Relaxed structures: Pnma LaYO3(001) on F-43m AlSb(110)

1 cell of LaYO3(001) on 2 of AlSb(110), with [100] along [001]; the film is strained by +2.7% and +1.5% in the plane and −1.8% along its normal. The learned potential PET-MAD placed the film on the substrate, for up to three pairs of terminations. DFT then relaxed up to 6 Å on each side of the interface, with the rest of the substrate held and the rest of the film rigid, and the same atoms of each slab alone.

The strained slab of Pnma LaYO3(001) alone (14 La, 42 O and 14 Y atoms), relaxed in r2SCAN+rVV10:
70
Lattice="0 6.1652 0 -8.7189 0 0 0 0 32" pbc="T T F"
O -8.495 5.165 6.621
O -4.582 5.168 6.615
O -2.179 0.65 7.171
La -2.181 4.479 7.204
La -6.537 4.123 7.271
Y -4.351 1.022 7.47
Y -0.006 1.019 7.477
O -6.539 1.644 7.716
O -3.701 3.04 8.431
O -0.668 3.034 8.435
O -4.071 0.229 9.402
O -0.287 0.225 9.41
O -6.542 4.669 9.466
La -2.179 1.58 10.077
Y -4.353 4.306 10.219
Y -0.009 4.3 10.222
La -6.534 0.882 10.402
O -2.183 3.98 10.924
O -8.054 2.5 11.378
O -5.022 2.514 11.386
O -8.095 5.516 12.011
O -5.022 5.562 11.976
O -2.177 0.856 12.366
La -6.543 3.996 12.99
Y -8.717 1.228 13.118
Y -4.359 1.228 13.114
La -2.175 4.628 13.243
O -6.543 1.6 13.865
O -3.709 3.069 14.25
O -0.634 3.101 14.227
O -0.627 0.02 14.89
O -3.701 6.146 14.859
O -6.543 4.681 15.248
La -2.174 1.546 15.871
Y -4.36 4.312 15.998
Y 0 4.312 15.998
La -6.543 0.913 16.124
O -2.179 3.938 16.749
O -8.091 2.436 17.107
O -5.013 2.474 17.132
O -5.022 5.562 17.74
O -8.095 5.516 17.775
O -2.177 0.856 18.13
La -6.543 3.996 18.755
Y -8.717 1.228 18.883
Y -4.359 1.228 18.879
La -2.175 4.628 19.007
O -6.543 1.6 19.63
O -3.709 3.069 20.015
O -0.634 3.101 19.992
O -3.701 6.146 20.623
O -0.627 0.02 20.655
O -6.538 4.661 21.053
La -2.182 1.607 21.599
Y -8.703 4.342 21.785
Y -4.376 4.337 21.787
La -6.55 0.892 21.945
O -2.178 3.996 22.527
O -8.466 2.244 22.591
O -4.619 2.234 22.584
O -8.032 5.601 23.566
O -5.052 5.6 23.56
O -2.182 0.812 24.345
Y -4.366 1.473 24.535
Y 0 1.474 24.54
La -2.18 4.533 24.734
O -6.541 1.853 24.793
La -6.543 4.189 24.835
O -4.148 3.496 25.377
O -0.213 3.498 25.386
